Relaxed crystal structures

B4C (Cm), relaxed in r2SCAN+rVV10:
{"group": "Cm", "cell": {"a": 8.747, "b": 5.59, "c": 5.04, "beta": 118.78}, "sites": [["B", "2a", 0, 0, 0], ["B", "2a", 0.1852, 0, 0.6571], ["B", "2a", 0.3834, 0, 0.6314], ["B", "2a", 0.6939, 0, 0.8084], ["B", "4b", 0.0248, 0.1625, 0.3242], ["B", "4b", 0.1327, 0.2569, 0.1186], ["B", "4b", 0.2509, 0.2544, 0.5143], ["B", "4b", 0.3567, 0.161, 0.304], ["C", "2a", 0.1965, 0, 0.9944], ["C", "2a", 0.5727, 0, 0.9233], ["C", "2a", 0.8179, 0, 0.701]]}

GeTe3 (P1), relaxed in r2SCAN+rVV10:
{"group": "P1", "cell": {"a": 4.219, "b": 8.727, "c": 10.219, "alpha": 96.61, "beta": 89.73, "gamma": 89.6}, "sites": [["Ge", "1a", 0, 0.0267, 0.0133], ["Ge", "1a", 0.0559, 0.7177, 0.3465], ["Ge", "1a", 0.0226, 0.3677, 0.6822], ["Te", "1a", 0.9714, 0.296, 0.1906], ["Te", "1a", 0.0482, 0.9691, 0.5367], ["Te", "1a", 0.0446, 0.6427, 0.8505], ["Te", "1a", 0.5569, 0.8222, 0.1977], ["Te", "1a", 0.5177, 0.4503, 0.5243], ["Te", "1a", 0.506, 0.1467, 0.8692], ["Te", "1a", 0.5341, 0.1425, 0.3584], ["Te", "1a", 0.4781, 0.8121, 0.7024], ["Te", "1a", 0.5443, 0.452, 0.0246]]}

Si2Te (I-42m), relaxed in r2SCAN+rVV10:
{"group": "I-42m", "cell": {"a": 12.524, "c": 3.959}, "sites": [["Si", "16j", 0.0954, 0.3319, -0.0156], ["Te", "8i", 0.1352, 0.1352, 0.0917]]}

InTe2 (Pnnm), relaxed in r2SCAN+rVV10:
{"group": "Pnnm", "cell": {"a": 6.038, "b": 16.412, "c": 4.352}, "sites": [["In", "4g", 0.0724, 0.1827, 0], ["Te", "4g", 0.1228, 0.6621, 0], ["Te", "4g", 0.192, 0.9533, 0]]}

Ge3Te4 (P212121), relaxed in r2SCAN+rVV10:
{"group": "P2_12_12_1", "cell": {"a": 14.388, "b": 8.6, "c": 6.94}, "sites": [["Ge", "4a", 0.0042, -0.0088, 0.2685], ["Ge", "4a", 0.2417, 0.2501, 0.7505], ["Ge", "4a", 0.4188, 0.2439, 0.3634], ["Te", "4a", 0.4178, 0.2591, 0.9925], ["Te", "4a", 0.5855, 0.2506, 0.5213], ["Te", "4a", 0.3283, 0.0106, 0.5203], ["Te", "4a", 0.3301, 0.4838, 0.5106]]}
